Relaxed structures from a DFT study of these cases:
- a single Cu adatom on bare RuO2(110)
- a 2-atom Cu cluster on bare RuO2(110)
- a 3-atom Cu cluster on bare RuO2(110)
- a 4-atom Cu cluster on bare RuO2(110)
- a 5-atom Cu cluster on bare RuO2(110)
- a 6-atom Cu cluster on bare RuO2(110)

They can include metastable forms and reference structures, such as a clean host or a free molecule. Learned potentials proposed many of the starting structures, and made any amorphous part.

A slab (Cu2O72Ru36, net moment 5.5 μB), relaxed in PBEsol with the first 36 atoms held:
110
Lattice="11.253 0 0 -4.1649 10.4539 0 0 0 27.3" pbc="T T F"
O 0 0 2
O 8.684 1.742 2
O 6.114 3.484 2
O 3.544 5.227 2
O 0.975 6.969 2
O -1.595 8.711 2
O 2.367 0.725 3.229
Ru 4.342 0.871 3.229
Ru 9.968 0.871 3.229
O 6.316 1.017 3.229
O -0.202 2.467 3.229
Ru 1.772 2.613 3.229
Ru 7.399 2.613 3.229
O 3.747 2.759 3.229
O 8.481 4.21 3.229
Ru -0.797 4.356 3.229
Ru 4.829 4.356 3.229
O 1.177 4.502 3.229
O 5.912 5.952 3.229
Ru 2.259 6.098 3.229
Ru 7.886 6.098 3.229
O -1.393 6.244 3.229
O 3.342 7.694 3.229
Ru -0.31 7.84 3.229
Ru 5.316 7.84 3.229
O 7.291 7.986 3.229
O 0.772 9.437 3.229
Ru -2.88 9.582 3.229
Ru 2.747 9.582 3.229
O 4.721 9.728 3.229
O 0 0 4.457
O 8.684 1.742 4.457
O 6.114 3.484 4.457
O 3.544 5.227 4.457
O 0.975 6.969 4.457
O -1.595 8.711 4.457
O 4.342 0.87 5.109
O 1.772 2.613 5.109
O -0.797 4.356 5.108
O 7.887 6.099 5.109
O 5.317 7.842 5.109
O 2.747 9.583 5.108
Ru 5.628 0 6.314
Ru 3.057 1.742 6.314
Ru 0.487 3.485 6.315
Ru -2.081 5.227 6.315
Ru 6.602 6.97 6.314
Ru 4.031 8.712 6.315
Ru -0.002 0.002 6.396
O 1.968 0.136 6.377
O 6.715 1.606 6.376
Ru 8.684 1.743 6.402
O -0.602 1.879 6.372
O 4.146 3.348 6.372
Ru 6.114 3.485 6.4
O 8.082 3.622 6.376
O 1.577 5.09 6.376
Ru 3.545 5.227 6.4
O 5.513 5.364 6.372
O -0.992 6.832 6.372
Ru 0.975 6.969 6.402
O 2.943 7.106 6.376
O 7.691 8.576 6.378
Ru -1.592 8.71 6.396
O 0.374 8.847 6.372
O 5.12 10.319 6.372
O 4.342 0.87 7.529
O 1.771 2.613 7.529
O -0.797 4.356 7.532
O 7.888 6.099 7.529
O 5.317 7.842 7.529
O 2.747 9.583 7.532
O 11.238 0.011 8.319
O 8.683 1.744 8.334
O 6.114 3.486 8.321
O 3.546 5.227 8.321
O 0.976 6.969 8.334
O -1.579 8.701 8.319
Ru 4.342 0.869 9.395
Ru 1.771 2.613 9.395
Ru -0.797 4.357 9.398
Ru 7.889 6.1 9.395
Ru 5.317 7.844 9.395
Ru 2.748 9.584 9.398
O 2.384 0.749 9.518
O 3.728 2.732 9.549
O 5.931 5.981 9.549
O 7.276 7.964 9.52
Ru -2.88 9.583 9.534
Ru 9.944 0.89 9.614
O 6.296 0.993 9.553
O -0.191 2.49 9.551
Ru 7.39 2.621 9.623
O 8.498 4.24 9.555
Ru 4.83 4.356 9.619
O 1.162 4.474 9.554
Ru 2.27 6.092 9.623
O -1.403 6.224 9.552
O 3.364 7.721 9.555
Ru -0.284 7.825 9.614
O 0.79 9.456 9.551
O 4.706 9.711 9.551
O 8.669 1.753 10.705
O 6.11 3.488 10.709
O 3.549 5.224 10.71
O 0.991 6.96 10.704
O -1.613 8.727 10.75
O -4.144 10.442 10.749
Cu -2.871 9.595 11.921
Cu -2.847 9.626 14.153

A slab (Cu2O72Ru36, net moment 9.7 μB), relaxed in r2SCAN+rVV10 with the first 36 atoms held:
110
Lattice="11.253 0 0 -4.1649 10.4539 0 0 0 27.3" pbc="T T F"
O 0 0 2
O 8.684 1.742 2
O 6.114 3.484 2
O 3.544 5.227 2
O 0.975 6.969 2
O -1.595 8.711 2
O 2.367 0.725 3.229
Ru 4.342 0.871 3.229
Ru 9.968 0.871 3.229
O 6.316 1.017 3.229
O -0.202 2.467 3.229
Ru 1.772 2.613 3.229
Ru 7.399 2.613 3.229
O 3.747 2.759 3.229
O 8.481 4.21 3.229
Ru -0.797 4.356 3.229
Ru 4.829 4.356 3.229
O 1.177 4.502 3.229
O 5.912 5.952 3.229
Ru 2.259 6.098 3.229
Ru 7.886 6.098 3.229
O -1.393 6.244 3.229
O 3.342 7.694 3.229
Ru -0.31 7.84 3.229
Ru 5.316 7.84 3.229
O 7.291 7.986 3.229
O 0.772 9.437 3.229
Ru -2.88 9.582 3.229
Ru 2.747 9.582 3.229
O 4.721 9.728 3.229
O 0 0 4.457
O 8.684 1.742 4.457
O 6.114 3.484 4.457
O 3.544 5.227 4.457
O 0.975 6.969 4.457
O -1.595 8.711 4.457
O 4.348 0.867 5.1
O 1.778 2.61 5.098
O -0.797 4.356 5.096
O 7.88 6.102 5.098
O 5.31 7.844 5.1
O 2.747 9.582 5.101
Ru 3.063 1.738 6.319
Ru 0.477 3.492 6.323
Ru -2.071 5.22 6.323
Ru 6.595 6.973 6.319
Ru 4.029 8.713 6.329
Ru 1.464 10.452 6.329
Ru 0 0.001 6.416
O 1.974 0.144 6.38
O 6.709 1.595 6.383
Ru 8.683 1.742 6.424
O -0.597 1.889 6.378
O 4.141 3.339 6.38
Ru 6.115 3.484 6.416
O 8.09 3.629 6.378
O 1.568 5.082 6.378
Ru 3.543 5.227 6.416
O 5.518 5.372 6.38
O -0.998 6.822 6.378
Ru 0.975 6.97 6.424
O 2.949 7.116 6.383
O 7.684 8.567 6.381
Ru -1.594 8.71 6.416
O 0.38 8.857 6.383
O 5.113 10.308 6.383
O 1.778 2.61 7.535
O 7.88 6.101 7.535
O 4.348 0.866 7.574
O -0.797 4.356 7.559
O 5.31 7.844 7.574
O 2.747 9.582 7.577
O 6.11 3.473 8.349
O 3.548 5.238 8.349
O -1.586 8.719 8.349
O 7.079 10.446 8.349
O 8.682 1.739 8.355
O 0.977 6.972 8.355
Ru 4.36 0.858 9.429
Ru 1.792 2.6 9.38
Ru 7.867 6.111 9.38
Ru 5.298 7.853 9.429
Ru 2.747 9.582 9.427
O -0.156 2.468 9.543
O 8.465 4.253 9.543
Ru -0.797 4.356 9.525
O 1.193 4.458 9.543
O -1.439 6.243 9.543
O 2.395 0.735 9.607
Ru 9.989 0.883 9.648
Ru 7.402 2.637 9.647
O 3.747 2.73 9.607
O 5.911 5.981 9.607
Ru 2.256 6.074 9.648
Ru -0.331 7.828 9.647
O 7.263 7.976 9.607
O 6.327 0.999 9.659
Ru 4.829 4.356 9.667
O 3.331 7.713 9.66
O 0.793 9.433 9.659
Ru -2.88 9.583 9.667
O 4.7 9.732 9.66
O 0.016 0.018 10.773
O 6.125 3.507 10.772
O 3.533 5.205 10.773
O -1.612 8.693 10.772
O 8.8 1.913 10.871
O 0.859 6.797 10.871
Cu 9.792 3.377 11.663
Cu -0.134 5.333 11.664

A slab (Cu2O72Ru36, net moment 4.4 μB), relaxed in RPBE with the first 36 atoms held:
110
Lattice="11.253 0 0 -4.1649 10.4539 0 0 0 27.3" pbc="T T F"
O 0 0 2
O 8.684 1.742 2
O 6.114 3.484 2
O 3.544 5.227 2
O 0.975 6.969 2
O -1.595 8.711 2
O 2.367 0.725 3.229
Ru 4.342 0.871 3.229
Ru 9.968 0.871 3.229
O 6.316 1.017 3.229
O -0.202 2.467 3.229
Ru 1.772 2.613 3.229
Ru 7.399 2.613 3.229
O 3.747 2.759 3.229
O 8.481 4.21 3.229
Ru -0.797 4.356 3.229
Ru 4.829 4.356 3.229
O 1.177 4.502 3.229
O 5.912 5.952 3.229
Ru 2.259 6.098 3.229
Ru 7.886 6.098 3.229
O -1.393 6.244 3.229
O 3.342 7.694 3.229
Ru -0.31 7.84 3.229
Ru 5.316 7.84 3.229
O 7.291 7.986 3.229
O 0.772 9.437 3.229
Ru -2.88 9.582 3.229
Ru 2.747 9.582 3.229
O 4.721 9.728 3.229
O 0 0 4.457
O 8.684 1.742 4.457
O 6.114 3.484 4.457
O 3.544 5.227 4.457
O 0.975 6.969 4.457
O -1.595 8.711 4.457
O 4.343 0.87 5.145
O 1.777 2.61 5.148
O -0.797 4.356 5.146
O 7.881 6.101 5.148
O 5.315 7.841 5.146
O 2.747 9.582 5.145
Ru 5.626 0 6.39
O 6.711 1.601 6.437
Ru 3.062 1.739 6.389
O -0.597 1.885 6.439
Ru 0.476 3.492 6.396
O 8.086 3.627 6.438
O 1.572 5.084 6.438
Ru -2.071 5.219 6.397
O -0.997 6.826 6.438
Ru 6.596 6.972 6.389
O 2.947 7.11 6.437
Ru 4.032 8.71 6.39
O 0.375 8.854 6.437
O 5.118 10.311 6.437
Ru 11.25 0.002 6.484
O 1.969 0.136 6.454
Ru 8.684 1.743 6.457
O 4.146 3.347 6.454
Ru 6.117 3.483 6.484
Ru 3.541 5.228 6.484
O 5.512 5.364 6.454
Ru 0.974 6.968 6.457
O 7.689 8.574 6.454
Ru -1.592 8.709 6.484
O 1.773 2.612 7.628
O 7.885 6.098 7.628
O 4.351 0.865 7.667
O -0.798 4.355 7.674
O 5.308 7.846 7.667
O 2.747 9.582 7.655
O 8.683 1.741 8.415
O 0.975 6.97 8.415
O 6.11 3.474 8.456
O 3.548 5.237 8.456
O -1.587 8.718 8.456
O 7.08 10.446 8.456
Ru 1.782 2.607 9.512
Ru 7.877 6.104 9.513
Ru 2.746 9.582 9.535
Ru 4.366 0.854 9.572
Ru 5.292 7.856 9.572
O 2.398 0.746 9.708
O -0.169 2.476 9.689
O 3.739 2.723 9.708
O 8.476 4.244 9.689
Ru -0.797 4.355 9.706
O 1.182 4.467 9.688
O 5.92 5.988 9.708
O -1.426 6.235 9.689
O 7.26 7.965 9.708
Ru 9.924 0.924 9.797
O 6.334 0.988 9.77
Ru 7.465 2.592 9.798
Ru 4.829 4.355 9.765
Ru 2.193 6.119 9.798
O 3.324 7.723 9.77
Ru -0.266 7.786 9.798
O 0.805 9.43 9.769
Ru -2.88 9.582 9.765
O 4.687 9.735 9.77
O 11.234 0.014 10.861
O 6.135 3.472 10.861
O 3.523 5.239 10.861
O -1.576 8.696 10.861
O 8.783 1.888 11.184
O 0.875 6.822 11.183
Cu 9.785 3.365 11.972
Cu -0.127 5.343 11.974

A slab (Cu2O72Ru36, net moment 9.7 μB), relaxed in r2SCAN+rVV10 with the first 36 atoms held:
110
Lattice="11.253 0 0 -4.1649 10.4539 0 0 0 27.3" pbc="T T F"
O 0 0 2
O 8.684 1.742 2
O 6.114 3.484 2
O 3.544 5.227 2
O 0.975 6.969 2
O -1.595 8.711 2
O 2.367 0.725 3.229
Ru 4.342 0.871 3.229
Ru 9.968 0.871 3.229
O 6.316 1.017 3.229
O -0.202 2.467 3.229
Ru 1.772 2.613 3.229
Ru 7.399 2.613 3.229
O 3.747 2.759 3.229
O 8.481 4.21 3.229
Ru -0.797 4.356 3.229
Ru 4.829 4.356 3.229
O 1.177 4.502 3.229
O 5.912 5.952 3.229
Ru 2.259 6.098 3.229
Ru 7.886 6.098 3.229
O -1.393 6.244 3.229
O 3.342 7.694 3.229
Ru -0.31 7.84 3.229
Ru 5.316 7.84 3.229
O 7.291 7.986 3.229
O 0.772 9.437 3.229
Ru -2.88 9.582 3.229
Ru 2.747 9.582 3.229
O 4.721 9.728 3.229
O 0 0 4.457
O 8.684 1.742 4.457
O 6.114 3.484 4.457
O 3.544 5.227 4.457
O 0.975 6.969 4.457
O -1.595 8.711 4.457
O 4.342 0.87 5.102
O 1.771 2.613 5.102
O -0.797 4.356 5.102
O 7.887 6.098 5.102
O 5.316 7.841 5.102
O 2.747 9.582 5.102
Ru 5.627 0 6.327
Ru 3.056 1.741 6.327
Ru 0.487 3.485 6.327
Ru -2.082 5.226 6.327
Ru 6.602 6.97 6.327
Ru 4.031 8.711 6.327
Ru 11.251 0.002 6.412
O 1.974 0.144 6.383
O 6.709 1.597 6.384
Ru 8.684 1.742 6.422
O -0.596 1.889 6.38
O 4.139 3.337 6.377
Ru 6.113 3.485 6.418
O 8.087 3.63 6.384
O 1.571 5.081 6.384
Ru 3.545 5.226 6.418
O 5.519 5.373 6.377
O -0.998 6.822 6.379
Ru 0.974 6.97 6.422
O 2.95 7.114 6.385
O 7.684 8.566 6.383
Ru -1.592 8.71 6.412
O 0.381 8.856 6.38
O 5.113 10.309 6.379
O 4.342 0.87 7.565
O 1.772 2.613 7.565
O -0.797 4.356 7.568
O 7.886 6.098 7.565
O 5.316 7.841 7.565
O 2.747 9.582 7.568
O 11.24 0.009 8.335
O 6.107 3.489 8.344
O 3.551 5.222 8.344
O -1.582 8.702 8.335
O 8.684 1.742 8.357
O 0.974 6.969 8.357
Ru 4.344 0.869 9.418
Ru 1.77 2.614 9.418
Ru -0.797 4.356 9.421
Ru 7.888 6.097 9.418
Ru 5.314 7.842 9.418
Ru 2.747 9.582 9.421
O 2.376 0.738 9.578
O 6.3 0.999 9.616
O -0.195 2.483 9.615
O 3.731 2.735 9.619
O 8.491 4.231 9.616
O 1.167 4.48 9.616
O 5.927 5.975 9.619
O -1.4 6.228 9.616
O 3.358 7.712 9.615
O 7.282 7.973 9.579
O 0.784 9.449 9.615
Ru -2.88 9.582 9.573
O 4.709 9.716 9.616
Ru 9.952 0.882 9.655
Ru 7.386 2.622 9.668
Ru 4.829 4.355 9.674
Ru 2.272 6.089 9.668
Ru -0.294 7.83 9.655
O 8.664 1.756 10.773
O 6.103 3.492 10.794
O 3.556 5.219 10.795
O 0.995 6.956 10.773
O -1.614 8.726 10.833
O -4.145 10.442 10.833
Cu -2.873 9.593 12.012
Cu -2.849 9.624 14.246

A slab (Cu2O72Ru36, net moment 7.1 μB), relaxed in RPBE with the first 36 atoms held:
110
Lattice="11.253 0 0 -4.1649 10.4539 0 0 0 27.3" pbc="T T F"
O 0 0 2
O 8.684 1.742 2
O 6.114 3.484 2
O 3.544 5.227 2
O 0.975 6.969 2
O -1.595 8.711 2
O 2.367 0.725 3.229
Ru 4.342 0.871 3.229
Ru 9.968 0.871 3.229
O 6.316 1.017 3.229
O -0.202 2.467 3.229
Ru 1.772 2.613 3.229
Ru 7.399 2.613 3.229
O 3.747 2.759 3.229
O 8.481 4.21 3.229
Ru -0.797 4.356 3.229
Ru 4.829 4.356 3.229
O 1.177 4.502 3.229
O 5.912 5.952 3.229
Ru 2.259 6.098 3.229
Ru 7.886 6.098 3.229
O -1.393 6.244 3.229
O 3.342 7.694 3.229
Ru -0.31 7.84 3.229
Ru 5.316 7.84 3.229
O 7.291 7.986 3.229
O 0.772 9.437 3.229
Ru -2.88 9.582 3.229
Ru 2.747 9.582 3.229
O 4.721 9.728 3.229
O 0 0 4.457
O 8.684 1.742 4.457
O 6.114 3.484 4.457
O 3.544 5.227 4.457
O 0.975 6.969 4.457
O -1.595 8.711 4.457
O 4.342 0.871 5.145
O 1.772 2.613 5.145
O -0.797 4.356 5.145
O 7.886 6.098 5.146
O 5.316 7.841 5.146
O 2.747 9.582 5.145
Ru 5.627 0 6.389
O 1.97 0.139 6.441
O 6.713 1.602 6.444
Ru 3.057 1.742 6.389
O -0.6 1.882 6.443
O 4.144 3.345 6.44
Ru 0.487 3.485 6.389
O 8.084 3.624 6.444
O 1.574 5.087 6.444
Ru -2.082 5.226 6.389
O 5.514 5.366 6.44
O -0.995 6.829 6.442
Ru 6.601 6.969 6.389
O 2.945 7.109 6.443
O 7.688 8.572 6.441
Ru 4.031 8.711 6.389
O 0.375 8.851 6.442
O 5.118 10.314 6.442
Ru -0.001 0.001 6.476
Ru 8.684 1.742 6.48
Ru 6.114 3.484 6.479
Ru 3.544 5.227 6.479
Ru 0.974 6.969 6.48
Ru -1.594 8.71 6.476
O 4.341 0.869 7.65
O 1.771 2.612 7.651
O -0.797 4.356 7.653
O 7.887 6.099 7.651
O 5.317 7.842 7.651
O 2.747 9.583 7.653
O 11.25 0.002 8.442
O 6.112 3.486 8.444
O 3.547 5.225 8.444
O -1.591 8.709 8.441
O 8.683 1.742 8.454
O 0.974 6.968 8.454
Ru 4.342 0.869 9.546
Ru 1.77 2.613 9.546
Ru -0.798 4.356 9.548
Ru 7.888 6.098 9.546
Ru 5.316 7.842 9.546
Ru 2.747 9.582 9.548
O 2.381 0.745 9.698
O 6.298 0.994 9.735
O -0.192 2.485 9.729
O 3.729 2.733 9.726
O 8.496 4.235 9.735
O 1.162 4.476 9.735
O 5.929 5.978 9.726
O -1.403 6.226 9.729
O 3.36 7.717 9.736
O 7.277 7.965 9.697
O 0.785 9.453 9.728
Ru -2.879 9.582 9.725
O 4.709 9.712 9.729
Ru 9.943 0.888 9.79
Ru 7.39 2.619 9.806
Ru 4.829 4.355 9.796
Ru 2.268 6.092 9.805
Ru -0.285 7.823 9.791
O 8.669 1.752 10.927
O 6.11 3.487 10.928
O 3.549 5.224 10.927
O 0.988 6.96 10.926
O -1.61 8.722 10.972
O -4.149 10.443 10.971
Cu -2.88 9.585 12.227
Cu -2.888 9.58 14.529

A slab (Cu3O72Ru36, net moment 2.3 μB), relaxed in PBEsol with the first 36 atoms held:
111
Lattice="11.253 0 0 -4.1649 10.4539 0 0 0 27.3" pbc="T T F"
O 0 0 2
O 8.684 1.742 2
O 6.114 3.484 2
O 3.544 5.227 2
O 0.975 6.969 2
O -1.595 8.711 2
O 2.367 0.725 3.229
Ru 4.342 0.871 3.229
Ru 9.968 0.871 3.229
O 6.316 1.017 3.229
O -0.202 2.467 3.229
Ru 1.772 2.613 3.229
Ru 7.399 2.613 3.229
O 3.747 2.759 3.229
O 8.481 4.21 3.229
Ru -0.797 4.356 3.229
Ru 4.829 4.356 3.229
O 1.177 4.502 3.229
O 5.912 5.952 3.229
Ru 2.259 6.098 3.229
Ru 7.886 6.098 3.229
O -1.393 6.244 3.229
O 3.342 7.694 3.229
Ru -0.31 7.84 3.229
Ru 5.316 7.84 3.229
O 7.291 7.986 3.229
O 0.772 9.437 3.229
Ru -2.88 9.582 3.229
Ru 2.747 9.582 3.229
O 4.721 9.728 3.229
O 0 0 4.457
O 8.684 1.742 4.457
O 6.114 3.484 4.457
O 3.544 5.227 4.457
O 0.975 6.969 4.457
O -1.595 8.711 4.457
O 4.345 0.881 5.106
O 1.769 2.627 5.108
O -0.795 4.362 5.111
O 7.891 6.102 5.111
O 5.327 7.841 5.109
O 2.757 9.588 5.107
Ru 5.631 0.005 6.309
Ru 3.059 1.748 6.311
Ru 0.486 3.491 6.319
Ru -2.078 5.232 6.324
Ru 6.606 6.97 6.318
Ru 4.037 8.714 6.315
Ru 0.007 0.005 6.406
O 1.971 0.144 6.357
O 6.719 1.609 6.378
Ru 8.69 1.746 6.398
O -0.596 1.883 6.37
O 4.15 3.353 6.384
Ru 6.118 3.49 6.396
O 8.088 3.627 6.37
O 1.58 5.095 6.381
Ru 3.547 5.234 6.401
O 5.515 5.369 6.366
O -0.991 6.839 6.381
Ru 0.979 6.974 6.4
O 2.945 7.111 6.364
O 7.69 8.58 6.377
Ru -1.594 8.72 6.389
O 0.376 8.853 6.363
O 5.125 10.321 6.388
O 4.318 0.867 7.512
O 1.768 2.616 7.533
O -0.8 4.363 7.548
O 7.89 6.095 7.545
O 5.322 7.838 7.538
O 2.752 9.558 7.515
O 0.042 0.021 8.339
O 8.736 1.763 8.327
O 6.121 3.54 8.321
O 3.552 5.276 8.329
O 0.998 6.974 8.327
O -1.598 8.742 8.307
O 6.336 1.044 9.293
Ru 4.357 0.922 9.416
Ru 1.769 2.644 9.399
Ru -0.793 4.377 9.416
Ru 7.901 6.108 9.409
Ru 5.351 7.848 9.408
Ru 2.781 9.609 9.418
O 3.726 2.775 9.51
O 0.793 9.466 9.491
O 4.739 9.709 9.519
O 2.405 0.795 9.593
Ru 9.982 0.874 9.606
O -0.192 2.516 9.594
Ru 7.411 2.629 9.556
O 8.498 4.23 9.598
Ru 4.837 4.37 9.6
O 1.162 4.508 9.563
O 5.951 5.979 9.594
Ru 2.267 6.144 9.62
O -1.398 6.25 9.555
O 3.395 7.751 9.601
Ru -0.333 7.857 9.59
O 7.314 7.974 9.577
Ru -2.811 9.594 9.638
O 0.027 0.002 10.648
O 3.546 5.239 10.664
O 1.001 7.057 10.709
O 8.581 1.581 10.825
O 6.014 3.353 10.824
O -1.464 8.847 10.819
Cu 0.942 9.894 11.475
Cu 7.3 0.459 11.624
Cu 5.366 1.801 11.643

A slab (Cu3O72Ru36, net moment 2.5 μB), relaxed in PBEsol with the first 36 atoms held:
111
Lattice="11.253 0 0 -4.1649 10.4539 0 0 0 27.3" pbc="T T F"
O 0 0 2
O 8.684 1.742 2
O 6.114 3.484 2
O 3.544 5.227 2
O 0.975 6.969 2
O -1.595 8.711 2
O 2.367 0.725 3.229
Ru 4.342 0.871 3.229
Ru 9.968 0.871 3.229
O 6.316 1.017 3.229
O -0.202 2.467 3.229
Ru 1.772 2.613 3.229
Ru 7.399 2.613 3.229
O 3.747 2.759 3.229
O 8.481 4.21 3.229
Ru -0.797 4.356 3.229
Ru 4.829 4.356 3.229
O 1.177 4.502 3.229
O 5.912 5.952 3.229
Ru 2.259 6.098 3.229
Ru 7.886 6.098 3.229
O -1.393 6.244 3.229
O 3.342 7.694 3.229
Ru -0.31 7.84 3.229
Ru 5.316 7.84 3.229
O 7.291 7.986 3.229
O 0.772 9.437 3.229
Ru -2.88 9.582 3.229
Ru 2.747 9.582 3.229
O 4.721 9.728 3.229
O 0 0 4.457
O 8.684 1.742 4.457
O 6.114 3.484 4.457
O 3.544 5.227 4.457
O 0.975 6.969 4.457
O -1.595 8.711 4.457
O 4.342 0.871 5.109
O 1.768 2.616 5.109
O -0.8 4.357 5.109
O 7.886 6.098 5.11
O 5.319 7.838 5.109
O 2.751 9.58 5.108
Ru 5.622 0.003 6.315
Ru 3.062 1.739 6.316
Ru 0.482 3.488 6.314
Ru -2.082 5.227 6.318
Ru 6.601 6.969 6.318
Ru 4.037 8.707 6.314
O 1.97 0.138 6.37
O 6.714 1.604 6.371
Ru 8.681 1.743 6.4
O -0.601 1.877 6.379
O 4.145 3.346 6.371
Ru 6.114 3.483 6.39
O 8.082 3.623 6.372
O 1.577 5.091 6.379
Ru 3.547 5.225 6.4
O 5.514 5.364 6.372
O -0.994 6.832 6.372
Ru 0.973 6.971 6.4
O 2.942 7.104 6.379
O 7.69 8.573 6.372
Ru -1.594 8.712 6.39
O 0.374 8.85 6.371
O 5.121 10.319 6.378
Ru -4.162 10.452 6.4
O 4.342 0.871 7.541
O 1.769 2.616 7.512
O -0.805 4.36 7.545
O 7.886 6.098 7.538
O 5.324 7.835 7.545
O 2.751 9.58 7.511
O 8.694 1.75 8.331
O 6.111 3.48 8.312
O 3.548 5.238 8.331
O 0.972 6.956 8.331
O -1.592 8.716 8.312
O 7.08 10.446 8.331
Ru 1.758 2.623 9.367
Ru -0.819 4.371 9.418
Ru 7.886 6.098 9.395
Ru 5.34 7.824 9.418
Ru 2.762 9.572 9.365
O 2.366 0.765 9.514
Ru 4.341 0.872 9.475
O 6.319 0.977 9.511
O -0.195 2.506 9.546
O 3.709 2.746 9.514
O 1.144 4.481 9.546
O 3.376 7.714 9.545
O 0.81 9.449 9.512
O 4.715 9.689 9.545
Ru 9.969 0.871 9.599
Ru 7.366 2.615 9.61
O 8.467 4.236 9.589
Ru 4.842 4.322 9.612
O 5.942 5.947 9.592
Ru 2.26 6.098 9.599
O -1.423 6.247 9.589
Ru -0.324 7.87 9.61
O 7.306 7.959 9.592
Ru -2.844 9.583 9.612
O 0.015 0 10.663
O 8.67 1.742 10.664
O 3.549 5.213 10.663
O 0.97 6.981 10.664
O 5.972 3.27 10.906
O -1.449 8.922 10.906
Cu 5.069 1.865 11.721
Cu -0.477 10.281 11.721
Cu 4.422 0.817 13.633

A slab (Cu3O72Ru36, net moment 3.6 μB), relaxed in PBEsol with the first 36 atoms held:
111
Lattice="11.253 0 0 -4.1649 10.4539 0 0 0 27.3" pbc="T T F"
O 0 0 2
O 8.684 1.742 2
O 6.114 3.484 2
O 3.544 5.227 2
O 0.975 6.969 2
O -1.595 8.711 2
O 2.367 0.725 3.229
Ru 4.342 0.871 3.229
Ru 9.968 0.871 3.229
O 6.316 1.017 3.229
O -0.202 2.467 3.229
Ru 1.772 2.613 3.229
Ru 7.399 2.613 3.229
O 3.747 2.759 3.229
O 8.481 4.21 3.229
Ru -0.797 4.356 3.229
Ru 4.829 4.356 3.229
O 1.177 4.502 3.229
O 5.912 5.952 3.229
Ru 2.259 6.098 3.229
Ru 7.886 6.098 3.229
O -1.393 6.244 3.229
O 3.342 7.694 3.229
Ru -0.31 7.84 3.229
Ru 5.316 7.84 3.229
O 7.291 7.986 3.229
O 0.772 9.437 3.229
Ru -2.88 9.582 3.229
Ru 2.747 9.582 3.229
O 4.721 9.728 3.229
O 0 0 4.457
O 8.684 1.742 4.457
O 6.114 3.484 4.457
O 3.544 5.227 4.457
O 0.975 6.969 4.457
O -1.595 8.711 4.457
O 4.332 0.875 5.107
O 1.77 2.615 5.11
O -0.794 4.354 5.111
O 7.898 6.088 5.108
O 5.32 7.836 5.101
O 2.733 9.58 5.105
Ru 5.617 0.002 6.308
Ru 3.053 1.745 6.317
Ru 0.487 3.485 6.323
Ru -2.075 5.222 6.318
Ru 6.604 6.968 6.304
Ru 4.033 8.706 6.3
O 1.969 0.138 6.375
O 6.717 1.604 6.374
Ru 8.687 1.738 6.403
O -0.599 1.877 6.375
O 4.148 3.344 6.364
Ru 6.114 3.481 6.403
O 8.082 3.617 6.379
O 1.574 5.089 6.374
Ru 3.548 5.225 6.388
O 5.516 5.362 6.37
O -0.994 6.834 6.387
Ru 0.974 6.967 6.414
O 2.944 7.104 6.371
O 7.689 8.57 6.361
Ru -1.601 8.713 6.416
O 0.367 8.845 6.391
O 5.118 10.313 6.363
Ru -4.163 10.45 6.39
O 4.331 0.878 7.539
O 1.771 2.62 7.545
O 7.892 6.096 7.52
O 5.338 7.84 7.508
O 2.734 9.593 7.491
O -0.79 4.35 7.553
O 8.684 1.756 8.332
O 6.113 3.457 8.331
O 3.547 5.189 8.298
O 7.087 10.437 8.309
O 0.943 6.967 8.354
O -1.627 8.717 8.357
O 3.335 7.696 9.324
Ru 4.301 0.885 9.412
Ru 1.754 2.614 9.407
Ru -0.786 4.341 9.426
Ru 7.9 6.086 9.384
Ru 5.3 7.82 9.422
Ru 2.722 9.596 9.374
O 4.674 9.718 9.435
O 5.942 5.954 9.509
O 7.271 7.932 9.545
O 0.759 9.489 9.519
O 2.333 0.752 9.607
Ru 9.984 0.827 9.606
O 6.269 0.988 9.57
O -0.19 2.459 9.595
Ru 7.4 2.598 9.606
O 3.704 2.752 9.591
O 8.51 4.228 9.554
Ru 4.806 4.367 9.609
O 1.173 4.495 9.609
Ru 2.292 6.079 9.568
O -1.389 6.211 9.588
Ru -0.312 7.87 9.614
Ru -2.969 9.581 9.656
O 6.117 3.502 10.65
O 8.685 1.709 10.673
O -1.621 8.735 10.657
O 1.16 7.179 10.798
O 3.663 5.358 10.881
O 6.863 10.216 10.951
Cu 2.642 8.146 11.539
Cu 5.441 9.024 11.608
Cu 4.559 6.83 11.66
